Relaxed structures from a DFT study of Ti on Rh's site at the 1/2⟨110⟩ edge dislocation in Rh (Fm-3m)

They can include metastable forms and reference structures, such as a clean host or a free molecule. Learned potentials proposed many of the starting structures, and made any amorphous part.

The defect in the dipole's cell (Rh743Ti), relaxed in PBEsol with the first 502 atoms held:
744
Lattice="41.6992 0 0 0.0692 26.1953 2.3156 0 0 9.2623" pbc="T T T"
Rh 16.78 1.034 0.742
Rh 36.153 1.019 0.745
Rh 14 1.176 0.719
Rh 11.214 1.309 0.691
Rh 22.491 7.32 0.716
Rh 25.157 7.276 0.715
Rh 27.825 7.275 0.715
Rh 30.493 7.317 0.715
Rh 19.832 7.403 0.717
Rh 33.156 7.396 0.716
Rh 17.188 7.516 0.725
Rh 35.806 7.503 0.72
Rh 38.43 7.634 0.739
Rh 25.084 0.738 0.801
Rh 27.861 0.737 0.801
Rh 22.314 0.795 0.788
Rh 30.628 0.792 0.788
Rh 19.55 0.901 0.766
Rh 33.389 0.894 0.767
Rh 14.578 7.658 0.751
Rh 12.017 7.824 0.811
Rh 41.007 7.792 0.788
Rh 1.848 7.905 0.868
Rh 4.384 7.889 0.949
Rh 9.481 7.899 0.9
Rh 6.939 7.875 0.963
Rh 7.033 3.547 1.344
Rh 12.718 3.399 1.441
Rh 1.308 3.503 1.411
Rh 9.903 3.521 1.391
Rh 4.162 3.551 1.354
Rh 23.942 16.073 1.432
Rh 26.51 16.068 1.42
Rh 29.078 16.066 1.433
Rh 23.738 2.932 1.529
Rh 26.478 2.904 1.532
Rh 29.216 2.93 1.529
Rh 20.998 3.008 1.517
Rh 31.953 3.004 1.519
Rh 18.252 3.119 1.499
Rh 34.696 3.109 1.502
Rh 37.447 3.234 1.481
Rh 15.493 3.253 1.474
Rh 40.213 3.371 1.452
Rh 21.224 9.548 1.485
Rh 23.859 9.484 1.477
Rh 26.498 9.463 1.474
Rh 29.138 9.481 1.477
Rh 31.776 9.541 1.483
Rh 18.597 9.649 1.496
Rh 34.407 9.638 1.492
Rh 15.987 9.783 1.515
Rh 37.022 9.764 1.509
Rh 13.395 9.936 1.548
Rh 21.361 16.123 1.467
Rh 31.661 16.115 1.47
Rh 34.248 16.243 1.51
Rh 18.775 16.253 1.508
Rh 16.181 16.405 1.539
Rh 10.809 10.058 1.59
Rh 13.569 16.535 1.557
Rh 5.607 5.671 1.94
Rh 2.731 5.662 2.002
Rh 8.459 5.662 1.965
Rh 11.401 5.601 2.108
Rh 25.235 18.293 2.093
Rh 27.79 18.286 2.097
Rh 16.992 5.339 2.244
Rh 35.967 5.327 2.25
Rh 14.24 5.472 2.208
Rh 38.702 5.452 2.223
Rh 41.498 5.583 2.156
Rh 22.575 11.704 2.241
Rh 25.194 11.664 2.229
Rh 27.812 11.662 2.229
Rh 30.432 11.698 2.241
Rh 22.695 18.273 2.163
Rh 30.329 18.262 2.172
Rh 20.159 18.365 2.249
Rh 22.426 5.138 2.272
Rh 25.132 5.09 2.277
Rh 27.836 5.09 2.277
Rh 30.541 5.136 2.273
Rh 19.714 5.225 2.262
Rh 33.25 5.219 2.264
Rh 19.958 11.789 2.258
Rh 33.052 11.78 2.257
Rh 17.351 11.916 2.278
Rh 35.662 11.901 2.276
Rh 14.754 12.065 2.305
Rh 12.157 12.201 2.336
Rh 32.866 18.359 2.256
Rh 17.592 18.531 2.305
Rh 14.976 18.669 2.328
Rh 18.145 25.012 2.33
Rh 34.92 25 2.33
Rh 15.367 25.154 2.306
Rh 12.598 25.284 2.283
Rh 23.721 24.787 2.385
Rh 26.539 24.764 2.396
Rh 29.353 24.784 2.384
Rh 20.931 24.876 2.357
Rh 32.139 24.871 2.355
Rh 15.391 1.105 3.046
Rh 37.538 1.086 3.05
Rh 12.607 1.247 3.021
Rh 9.82 1.358 2.991
Rh 23.824 7.293 3.031
Rh 26.491 7.27 3.03
Rh 29.16 7.291 3.031
Rh 21.16 7.357 3.032
Rh 31.826 7.352 3.031
Rh 34.484 7.447 3.033
Rh 18.507 7.456 3.035
Rh 15.878 7.583 3.05
Rh 37.122 7.566 3.042
Rh 21.312 13.932 3.018
Rh 23.912 13.874 2.99
Rh 26.507 13.86 2.98
Rh 29.102 13.869 2.991
Rh 31.704 13.924 3.019
Rh 34.305 14.039 3.05
Rh 26.473 0.73 3.118
Rh 20.932 0.843 3.093
Rh 23.698 0.76 3.112
Rh 29.246 0.758 3.112
Rh 32.009 0.839 3.093
Rh 18.166 0.966 3.069
Rh 34.77 0.955 3.071
Rh 13.291 7.742 3.093
Rh 39.725 7.71 3.074
Rh 0.58 7.864 3.14
Rh 18.713 14.05 3.051
Rh 16.117 14.2 3.079
Rh 13.514 14.338 3.102
Rh 16.527 20.783 3.133
Rh 13.798 20.905 3.111
Rh 3.115 7.908 3.229
Rh 10.748 7.88 3.169
Rh 19.302 20.645 3.183
Rh 33.753 20.635 3.176
Rh 5.66 7.875 3.282
Rh 8.213 7.888 3.255
Rh 22.202 20.537 3.324
Rh 30.872 20.53 3.307
Rh 25.11 20.503 3.421
Rh 27.954 20.499 3.417
Rh 2.727 3.541 3.696
Rh 5.598 3.55 3.658
Rh 8.47 3.543 3.677
Rh 11.318 3.47 3.736
Rh 25.227 16.07 3.738
Rh 27.792 16.065 3.739
Rh 25.108 2.911 3.847
Rh 27.847 2.91 3.847
Rh 22.369 2.965 3.84
Rh 30.584 2.962 3.841
Rh 19.627 3.06 3.824
Rh 33.324 3.054 3.827
Rh 16.875 3.184 3.803
Rh 36.07 3.17 3.808
Rh 14.108 3.325 3.774
Rh 38.828 3.302 3.783
Rh 41.604 3.441 3.75
Rh 22.541 9.511 3.796
Rh 25.179 9.468 3.791
Rh 27.818 9.467 3.79
Rh 30.457 9.506 3.795
Rh 19.909 9.594 3.805
Rh 33.093 9.586 3.803
Rh 17.29 9.713 3.82
Rh 35.717 9.698 3.815
Rh 38.323 9.835 3.837
Rh 14.689 9.859 3.846
Rh 22.653 16.088 3.763
Rh 30.368 16.08 3.765
Rh 20.069 16.18 3.804
Rh 32.954 16.171 3.806
Rh 17.48 16.331 3.841
Rh 12.102 10.006 3.884
Rh 9.517 10.087 3.924
Rh 14.877 16.474 3.865
Rh 20.824 22.717 3.941
Rh 32.239 22.713 3.938
Rh 18.038 22.864 3.904
Rh 15.274 23.003 3.876
Rh 23.664 22.631 3.999
Rh 26.537 22.621 4.026
Rh 29.408 22.625 3.994
Rh 9.921 5.642 4.338
Rh 4.181 5.672 4.271
Rh 7.027 5.668 4.258
Rh 1.252 5.631 4.398
Rh 23.962 18.278 4.437
Rh 26.513 18.297 4.4
Rh 29.061 18.266 4.444
Rh 15.623 5.404 4.545
Rh 12.839 5.542 4.488
Rh 40.089 5.519 4.515
Rh 26.503 11.659 4.543
Rh 21.428 18.301 4.524
Rh 31.596 18.293 4.532
Rh 23.779 5.109 4.591
Rh 26.484 5.084 4.593
Rh 29.188 5.107 4.591
Rh 21.071 5.178 4.583
Rh 31.895 5.173 4.585
Rh 18.355 5.279 4.57
Rh 34.607 5.27 4.573
Rh 37.33 5.388 4.554
Rh 21.266 11.741 4.565
Rh 23.885 11.679 4.55
Rh 29.122 11.675 4.55
Rh 31.743 11.733 4.564
Rh 18.653 11.848 4.583
Rh 34.359 11.836 4.581
Rh 16.052 11.989 4.606
Rh 13.456 12.138 4.636
Rh 18.882 18.449 4.597
Rh 16.289 18.604 4.635
Rh 16.755 25.083 4.633
Rh 13.981 25.221 4.61
Rh 22.324 24.823 4.688
Rh 25.126 24.769 4.709
Rh 27.951 24.767 4.708
Rh 30.748 24.82 4.686
Rh 19.538 24.941 4.658
Rh 33.53 24.933 4.658
Rh 11.214 1.309 5.322
Rh 22.491 7.32 5.347
Rh 25.157 7.276 5.346
Rh 27.825 7.275 5.346
Rh 30.493 7.317 5.347
Rh 19.832 7.403 5.348
Rh 33.156 7.396 5.347
Rh 22.613 13.896 5.318
Rh 25.21 13.864 5.298
Rh 27.803 13.86 5.298
Rh 30.403 13.889 5.319
Rh 20.012 13.984 5.35
Rh 25.084 0.738 5.432
Rh 27.861 0.737 5.432
Rh 22.314 0.795 5.419
Rh 30.628 0.792 5.419
Rh 19.55 0.901 5.397
Rh 33.389 0.894 5.398
Rh 16.78 1.034 5.373
Rh 36.153 1.019 5.376
Rh 14 1.176 5.35
Rh 17.188 7.516 5.356
Rh 35.806 7.503 5.351
Rh 38.43 7.634 5.37
Rh 14.578 7.658 5.382
Rh 12.017 7.824 5.443
Rh 41.007 7.792 5.419
Rh 33.005 13.975 5.351
Rh 17.415 14.124 5.381
Rh 14.817 14.272 5.407
Rh 15.16 20.847 5.436
Rh 1.848 7.905 5.5
Rh 9.481 7.899 5.531
Rh 32.336 20.574 5.542
Rh 17.906 20.715 5.468
Rh 4.384 7.889 5.58
Rh 6.939 7.875 5.594
Rh 20.728 20.582 5.555
Rh 23.672 20.511 5.707
Rh 26.531 20.5 5.743
Rh 29.397 20.505 5.696
Rh 1.308 3.503 6.042
Rh 7.033 3.547 5.975
Rh 9.903 3.521 6.022
Rh 4.162 3.551 5.985
Rh 20.998 3.008 6.148
Rh 18.252 3.119 6.13
Rh 34.696 3.109 6.133
Rh 37.447 3.234 6.112
Rh 15.493 3.252 6.105
Rh 12.718 3.399 6.072
Rh 40.213 3.371 6.083
Rh 21.224 9.548 6.116
Rh 23.859 9.484 6.108
Rh 26.498 9.463 6.105
Rh 29.138 9.481 6.108
Rh 31.776 9.541 6.114
Rh 18.597 9.649 6.127
Rh 34.407 9.638 6.123
Rh 15.987 9.783 6.147
Rh 37.022 9.764 6.14
Rh 21.361 16.123 6.098
Rh 23.942 16.073 6.063
Rh 26.51 16.068 6.051
Rh 29.078 16.066 6.064
Rh 31.661 16.115 6.101
Rh 34.248 16.243 6.141
Rh 18.775 16.253 6.139
Rh 23.738 2.932 6.16
Rh 26.478 2.904 6.163
Rh 29.216 2.93 6.161
Rh 31.953 3.004 6.15
Rh 13.395 9.936 6.179
Rh 10.809 10.058 6.221
Rh 16.181 16.405 6.17
Rh 13.569 16.535 6.188
Rh 19.427 22.79 6.237
Rh 33.633 22.782 6.235
Rh 16.654 22.935 6.205
Rh 13.897 23.066 6.181
Rh 25.101 22.624 6.336
Rh 27.972 22.62 6.333
Rh 22.235 22.659 6.284
Rh 30.832 22.655 6.279
Rh 2.731 5.662 6.633
Rh 5.607 5.671 6.571
Rh 8.459 5.662 6.597
Rh 11.401 5.601 6.739
Rh 25.235 18.293 6.724
Rh 27.79 18.286 6.728
Rh 14.24 5.472 6.839
Rh 41.498 5.583 6.787
Rh 22.695 18.273 6.794
Rh 30.329 18.262 6.803
Rh 22.426 5.138 6.903
Rh 25.132 5.09 6.908
Rh 27.836 5.09 6.908
Rh 30.541 5.136 6.904
Rh 19.714 5.225 6.893
Rh 33.25 5.219 6.895
Rh 16.992 5.339 6.875
Rh 35.967 5.327 6.881
Rh 38.702 5.452 6.854
Rh 22.575 11.704 6.872
Rh 25.194 11.664 6.86
Rh 27.812 11.662 6.861
Rh 30.432 11.698 6.872
Rh 19.958 11.789 6.889
Rh 33.052 11.78 6.888
Rh 17.351 11.916 6.909
Rh 35.662 11.901 6.907
Rh 14.754 12.065 6.936
Rh 20.159 18.365 6.88
Rh 32.866 18.359 6.887
Rh 17.592 18.531 6.936
Rh 15.367 25.154 6.937
Rh 12.598 25.284 6.914
Rh 12.157 12.201 6.967
Rh 14.976 18.669 6.959
Rh 23.721 24.787 7.016
Rh 26.539 24.764 7.027
Rh 29.353 24.784 7.015
Rh 20.931 24.876 6.988
Rh 32.139 24.871 6.986
Rh 18.145 25.012 6.961
Rh 34.92 25 6.961
Rh 9.82 1.358 7.622
Rh 21.312 13.932 7.649
Rh 23.912 13.874 7.621
Rh 26.507 13.86 7.611
Rh 29.102 13.869 7.622
Rh 31.704 13.924 7.65
Rh 26.473 0.73 7.749
Rh 20.932 0.843 7.724
Rh 23.698 0.76 7.743
Rh 29.246 0.758 7.742
Rh 32.009 0.839 7.724
Rh 18.166 0.966 7.7
Rh 34.77 0.955 7.702
Rh 15.391 1.105 7.677
Rh 37.538 1.086 7.681
Rh 12.607 1.247 7.652
Rh 23.824 7.293 7.662
Rh 26.491 7.27 7.661
Rh 29.16 7.291 7.662
Rh 21.16 7.357 7.663
Rh 31.826 7.352 7.662
Rh 34.484 7.447 7.663
Rh 18.507 7.456 7.666
Rh 15.878 7.583 7.681
Rh 37.122 7.566 7.673
Rh 13.291 7.742 7.723
Rh 39.725 7.71 7.705
Rh 34.305 14.039 7.682
Rh 18.713 14.05 7.682
Rh 16.117 14.2 7.711
Rh 13.514 14.338 7.733
Rh 13.798 20.905 7.742
Rh 0.58 7.864 7.771
Rh 10.748 7.88 7.8
Rh 19.302 20.645 7.814
Rh 33.753 20.635 7.808
Rh 16.527 20.783 7.764
Rh 3.115 7.909 7.86
Rh 5.66 7.875 7.913
Rh 8.213 7.888 7.885
Rh 30.872 20.53 7.938
Rh 22.202 20.537 7.955
Rh 27.955 20.499 8.048
Rh 25.11 20.503 8.052
Rh 2.727 3.541 8.327
Rh 5.598 3.55 8.288
Rh 8.47 3.543 8.308
Rh 16.874 3.183 8.434
Rh 36.07 3.17 8.439
Rh 14.108 3.325 8.405
Rh 38.828 3.302 8.414
Rh 41.604 3.441 8.381
Rh 11.318 3.469 8.366
Rh 22.541 9.511 8.427
Rh 25.179 9.468 8.421
Rh 27.818 9.467 8.421
Rh 30.457 9.506 8.426
Rh 19.909 9.594 8.436
Rh 33.093 9.586 8.434
Rh 35.717 9.698 8.446
Rh 22.653 16.088 8.394
Rh 25.227 16.07 8.369
Rh 27.792 16.065 8.37
Rh 30.368 16.08 8.396
Rh 20.069 16.18 8.434
Rh 32.954 16.171 8.437
Rh 25.108 2.911 8.478
Rh 27.847 2.91 8.478
Rh 22.369 2.965 8.471
Rh 30.584 2.962 8.472
Rh 19.627 3.06 8.455
Rh 33.324 3.054 8.457
Rh 17.29 9.713 8.451
Rh 38.323 9.835 8.468
Rh 14.689 9.859 8.477
Rh 12.102 10.006 8.515
Rh 17.48 16.331 8.471
Rh 14.877 16.474 8.496
Rh 18.038 22.864 8.535
Rh 15.274 23.003 8.507
Rh 9.517 10.087 8.555
Rh 23.664 22.631 8.631
Rh 29.408 22.625 8.625
Rh 20.824 22.717 8.572
Rh 32.239 22.713 8.569
Rh 26.537 22.621 8.657
Rh 4.181 5.672 8.902
Rh 7.027 5.668 8.889
Rh 1.251 5.631 9.029
Rh 9.921 5.642 8.969
Rh 26.513 18.297 9.031
Rh 12.839 5.542 9.119
Rh 40.089 5.519 9.145
Rh 23.962 18.278 9.068
Rh 29.061 18.266 9.075
Rh 23.779 5.109 9.221
Rh 26.484 5.084 9.224
Rh 29.188 5.107 9.222
Rh 21.071 5.178 9.214
Rh 31.895 5.173 9.216
Rh 18.355 5.279 9.201
Rh 34.607 5.27 9.204
Rh 15.623 5.404 9.176
Rh 37.33 5.388 9.185
Rh 21.266 11.741 9.196
Rh 23.885 11.679 9.181
Rh 26.503 11.659 9.174
Rh 29.122 11.675 9.181
Rh 31.743 11.733 9.195
Rh 18.653 11.848 9.214
Rh 34.359 11.836 9.212
Rh 16.052 11.989 9.237
Rh 21.428 18.301 9.155
Rh 31.596 18.293 9.163
Rh 18.882 18.449 9.228
Rh 13.981 25.221 9.241
Rh 13.456 12.138 9.266
Rh 16.289 18.604 9.266
Rh 22.324 24.823 9.319
Rh 25.126 24.769 9.34
Rh 27.95 24.767 9.339
Rh 30.748 24.82 9.317
Rh 19.538 24.941 9.289
Rh 33.53 24.933 9.288
Rh 16.755 25.083 9.264
Rh 22.613 13.896 9.949
Rh 25.21 13.864 9.928
Rh 27.803 13.861 9.929
Rh 30.403 13.889 9.95
Rh 20.012 13.984 9.981
Rh 33.005 13.975 9.982
Rh 17.415 14.124 10.012
Rh 14.817 14.272 10.038
Rh 17.906 20.715 10.099
Rh 15.16 20.847 10.066
Rh 20.728 20.582 10.186
Rh 32.336 20.574 10.173
Rh 23.673 20.511 10.338
Rh 29.397 20.505 10.327
Rh 26.531 20.5 10.374
Rh 16.654 22.935 10.836
Rh 13.897 23.066 10.812
Rh 22.235 22.659 10.915
Rh 30.833 22.655 10.91
Rh 19.427 22.79 10.867
Rh 33.633 22.782 10.866
Rh 25.101 22.624 10.966
Rh 27.972 22.619 10.964
Rh 38.925 1.153 0.724
Rh 0.006 1.286 0.7
Rh 2.791 1.38 0.671
Rh 5.601 1.408 0.656
Rh 8.422 1.39 0.664
Rh 39.621 9.912 1.538
Rh 36.844 16.389 1.539
Rh 0.509 10.042 1.577
Rh 3.093 10.104 1.612
Rh 5.663 10.101 1.631
Rh 8.228 10.101 1.623
Rh 39.459 16.52 1.559
Rh 0.388 16.618 1.571
Rh 10.941 16.633 1.567
Rh 3.026 16.69 1.577
Rh 5.665 16.707 1.58
Rh 8.302 16.692 1.576
Rh 7.062 25.436 2.25
Rh 38.262 12.042 2.299
Rh 40.861 12.181 2.329
Rh 35.437 18.519 2.308
Rh 38.054 18.653 2.328
Rh 1.673 18.846 2.347
Rh 12.331 18.78 2.334
Rh 40.706 18.762 2.336
Rh 4.329 18.893 2.346
Rh 7.001 18.896 2.337
Rh 9.672 18.858 2.333
Rh 37.693 25.136 2.309
Rh 40.459 25.262 2.287
Rh 1.519 25.371 2.266
Rh 4.287 25.433 2.251
Rh 9.834 25.386 2.261
Rh 1.766 12.271 2.36
Rh 4.364 12.305 2.384
Rh 6.959 12.309 2.387
Rh 9.556 12.28 2.368
Rh 40.314 1.222 3.028
Rh 1.398 1.34 3.001
Rh 4.191 1.402 2.977
Rh 7.015 1.405 2.972
Rh 36.902 14.182 3.077
Rh 39.504 14.318 3.098
Rh 0.414 14.408 3.112
Rh 10.901 14.439 3.119
Rh 3.044 14.494 3.134
Rh 5.671 14.494 3.136
Rh 8.283 14.496 3.133
Rh 36.52 20.768 3.131
Rh 39.247 20.885 3.114
Rh 0.267 20.983 3.102
Rh 11.084 21.004 3.098
Rh 2.968 21.052 3.096
Rh 5.665 21.083 3.093
Rh 8.374 21.066 3.094
Rh 35.544 16.317 3.842
Rh 1.569 23.199 3.843
Rh 9.783 23.215 3.842
Rh 4.302 23.257 3.835
Rh 7.041 23.262 3.836
Rh 40.914 9.982 3.872
Rh 1.802 10.084 3.913
Rh 4.379 10.105 3.942
Rh 6.945 10.1 3.946
Rh 38.148 16.455 3.865
Rh 12.257 16.588 3.878
Rh 40.773 16.573 3.878
Rh 1.71 16.664 3.89
Rh 4.341 16.71 3.895
Rh 6.983 16.705 3.892
Rh 9.624 16.666 3.886
Rh 35.018 22.852 3.903
Rh 37.778 22.985 3.878
Rh 12.524 23.124 3.856
Rh 40.529 23.103 3.858
Rh 36.964 11.97 4.603
Rh 39.562 12.114 4.629
Rh 34.148 18.441 4.602
Rh 36.744 18.589 4.638
Rh 13.653 18.728 4.647
Rh 39.362 18.711 4.649
Rh 36.308 25.069 4.634
Rh 39.076 25.2 4.613
Rh 0.14 25.322 4.59
Rh 11.216 25.34 4.586
Rh 2.901 25.404 4.571
Rh 5.673 25.443 4.563
Rh 8.45 25.418 4.568
Rh 0.464 12.233 4.661
Rh 10.856 12.248 4.668
Rh 3.066 12.302 4.69
Rh 5.662 12.308 4.705
Rh 8.257 12.3 4.696
Rh 0.345 18.809 4.652
Rh 10.999 18.823 4.65
Ti 3 18.879 4.653
Rh 5.658 18.902 4.652
Rh 8.354 18.883 4.651
Rh 0.005 1.286 5.331
Rh 2.791 1.378 5.304
Rh 5.602 1.408 5.287
Rh 8.419 1.387 5.295
Rh 38.927 1.151 5.354
Rh 35.604 14.11 5.38
Rh 38.204 14.253 5.404
Rh 12.209 14.394 5.426
Rh 40.815 14.38 5.422
Rh 1.734 14.467 5.44
Rh 9.59 14.474 5.443
Rh 37.884 20.831 5.436
Rh 40.606 20.939 5.419
Rh 1.621 21.02 5.407
Rh 9.731 21.043 5.41
Rh 12.441 20.958 5.419
Rh 4.314 21.072 5.403
Rh 7.022 21.083 5.405
Rh 4.353 14.509 5.452
Rh 6.97 14.511 5.452
Rh 35.144 20.703 5.464
Rh 39.62 9.909 6.169
Rh 0.509 10.043 6.208
Rh 3.093 10.103 6.245
Rh 36.844 16.389 6.171
Rh 39.459 16.521 6.187
Rh 0.393 16.624 6.196
Rh 10.941 16.633 6.198
Rh 3.026 16.693 6.199
Rh 5.66 16.713 6.205
Rh 8.303 16.694 6.203
Rh 36.399 22.921 6.205
Rh 39.15 23.047 6.183
Rh 0.183 23.172 6.17
Rh 2.936 23.234 6.151
Rh 8.416 23.246 6.153
Rh 11.153 23.175 6.163
Rh 5.688 23.285 6.154
Rh 5.663 10.102 6.262
Rh 8.23 10.099 6.254
Rh 38.263 12.043 6.93
Rh 35.437 18.519 6.94
Rh 37.692 25.136 6.94
Rh 40.458 25.262 6.918
Rh 1.521 25.371 6.896
Rh 4.285 25.433 6.881
Rh 7.063 25.436 6.88
Rh 9.835 25.386 6.892
Rh 40.862 12.182 6.959
Rh 1.764 12.272 6.991
Rh 4.366 12.306 7.014
Rh 6.959 12.309 7.017
Rh 9.556 12.281 6.999
Rh 38.054 18.653 6.964
Rh 1.672 18.847 6.957
Rh 12.331 18.78 6.965
Rh 40.706 18.765 6.966
Rh 4.328 18.894 6.956
Rh 7.001 18.899 6.966
Rh 9.672 18.858 6.969
Rh 1.397 1.341 7.631
Rh 4.191 1.402 7.607
Rh 7.014 1.404 7.604
Rh 40.314 1.221 7.66
Rh 36.904 14.183 7.708
Rh 39.507 14.319 7.729
Rh 0.425 14.43 7.747
Rh 39.249 20.887 7.74
Rh 0.26 20.988 7.726
Rh 11.085 21.004 7.729
Rh 2.968 21.053 7.719
Rh 5.672 21.088 7.716
Rh 8.374 21.067 7.72
Rh 10.9 14.44 7.75
Rh 3.044 14.475 7.775
Rh 5.661 14.515 7.77
Rh 8.281 14.496 7.764
Rh 36.52 20.768 7.763
Rh 40.914 9.982 8.503
Rh 1.802 10.083 8.544
Rh 35.544 16.317 8.473
Rh 38.148 16.457 8.497
Rh 12.257 16.589 8.509
Rh 40.771 16.574 8.508
Rh 1.707 16.66 8.519
Rh 4.344 16.705 8.525
Rh 6.984 16.706 8.521
Rh 9.623 16.667 8.517
Rh 35.018 22.852 8.534
Rh 37.778 22.985 8.509
Rh 12.524 23.124 8.487
Rh 40.524 23.104 8.491
Rh 1.566 23.198 8.467
Rh 9.783 23.215 8.473
Rh 4.306 23.256 8.46
Rh 7.045 23.263 8.469
Rh 4.38 10.105 8.573
Rh 6.945 10.101 8.577
Rh 36.963 11.971 9.233
Rh 34.144 18.441 9.233
Rh 39.075 25.201 9.246
Rh 0.139 25.32 9.223
Rh 11.217 25.34 9.218
Rh 2.901 25.405 9.204
Rh 5.674 25.441 9.195
Rh 8.451 25.418 9.201
Rh 39.562 12.115 9.259
Rh 0.463 12.235 9.291
Rh 10.856 12.248 9.299
Rh 3.066 12.298 9.32
Rh 5.663 12.311 9.334
Rh 8.257 12.3 9.326
Rh 36.739 18.589 9.269
Rh 13.657 18.728 9.279
Rh 39.372 18.711 9.281
Rh 0.315 18.808 9.283
Rh 11.004 18.823 9.282
Rh 3 18.875 9.283
Rh 5.689 18.901 9.283
Rh 8.342 18.883 9.282
Rh 36.307 25.068 9.266
Rh 35.604 14.11 10.011
Rh 38.204 14.253 10.035
Rh 1.616 21.024 10.039
Rh 9.73 21.041 10.041
Rh 4.319 21.075 10.034
Rh 7.023 21.083 10.039
Rh 12.209 14.394 10.057
Rh 40.812 14.379 10.052
Rh 1.732 14.466 10.077
Rh 4.355 14.508 10.089
Rh 6.973 14.509 10.083
Rh 9.591 14.474 10.073
Rh 35.145 20.702 10.095
Rh 37.885 20.829 10.066
Rh 40.604 20.94 10.054
Rh 12.441 20.958 10.05
Rh 36.401 22.92 10.836
Rh 39.153 23.047 10.815
Rh 0.201 23.154 10.797
Rh 8.413 23.245 10.785
Rh 11.152 23.174 10.794
Rh 2.936 23.251 10.77
Rh 5.67 23.265 10.782
